Relaxed structures from a DFT study of anatase TiO2 with 3 Zr for Ti in 8 formula units; one quasi-random cell, stress-free

They can include metastable forms, forms that only their symmetry keeps from distorting, and reference structures, such as a clean host or a free molecule. Many lattices were held, and may come from another functional. Learned potentials proposed many of the starting structures, and made any amorphous part.

A crystal, started in the anatase structure (Ti5Zr3O16), relaxed in PBEsol with the lattice free:
{"group": "P2", "cell": {"a": 5.441, "b": 5.451, "c": 10.03, "beta": 90.36}, "sites": [["O", "2e", 0.0054, 0.4837, 0.3036], ["O", "2e", 0.009, 0.0061, 0.2054], ["O", "2e", 0.2411, 0.7544, 0.9542], ["O", "2e", 0.2412, 0.2365, 0.0507], ["O", "2e", 0.2483, 0.243, 0.4603], ["O", "2e", 0.2503, 0.7454, 0.5339], ["O", "2e", 0.4905, 0.4883, 0.2107], ["O", "2e", 0.4934, 0.007, 0.3038], ["Ti", "1a", 0, 0, 0], ["Ti", "1b", 0, 0.4781, 0.5], ["Ti", "1d", 0.5, 0.99, 0.5], ["Ti", "2e", 0.2482, 0.2446, 0.2567], ["Zr", "1c", 0.5, 0.49, 0], ["Zr", "2e", 0.2464, 0.7499, 0.7431]]}

A crystal, started in the anatase structure (Ti5Zr3O16), relaxed in r2SCAN+rVV10 with the lattice free:
{"group": "P2", "cell": {"a": 5.45, "b": 5.461, "c": 10.015, "beta": 90.39}, "sites": [["O", "2e", 0.0051, 0.483, 0.3033], ["O", "2e", 0.0097, 0.0057, 0.2059], ["O", "2e", 0.2409, 0.2364, 0.0502], ["O", "2e", 0.241, 0.7547, 0.9547], ["O", "2e", 0.2484, 0.2428, 0.4608], ["O", "2e", 0.2502, 0.7453, 0.5332], ["O", "2e", 0.49, 0.4882, 0.2114], ["O", "2e", 0.4937, 0.0074, 0.3035], ["Ti", "1a", 0, 0.0001, 0], ["Ti", "1b", 0, 0.4789, 0.5], ["Ti", "1d", 0.5, 0.9914, 0.5], ["Ti", "2e", 0.2481, 0.2445, 0.2568], ["Zr", "1c", 0.5, 0.4897, 0], ["Zr", "2e", 0.2462, 0.75, 0.7429]]}

A crystal, started in the anatase structure (Ti5Zr3O16), relaxed in LDA with the lattice free:
{"group": "P2", "cell": {"a": 5.4, "b": 5.41, "c": 9.954, "beta": 90.32}, "sites": [["O", "2e", 0.0051, 0.4829, 0.3036], ["O", "2e", 0.0089, 0.0053, 0.2054], ["O", "2e", 0.2409, 0.2356, 0.051], ["O", "2e", 0.241, 0.7539, 0.9544], ["O", "2e", 0.2487, 0.243, 0.4605], ["O", "2e", 0.2496, 0.7451, 0.5333], ["O", "2e", 0.4897, 0.4876, 0.2111], ["O", "2e", 0.4933, 0.0072, 0.3037], ["Ti", "1a", 0, 0.999, 0], ["Ti", "1b", 0, 0.4846, 0.5], ["Ti", "1d", 0.5, 0.9967, 0.5], ["Ti", "2e", 0.2474, 0.2438, 0.2568], ["Zr", "1c", 0.5, 0.4891, 0], ["Zr", "2e", 0.2472, 0.749, 0.7428]]}
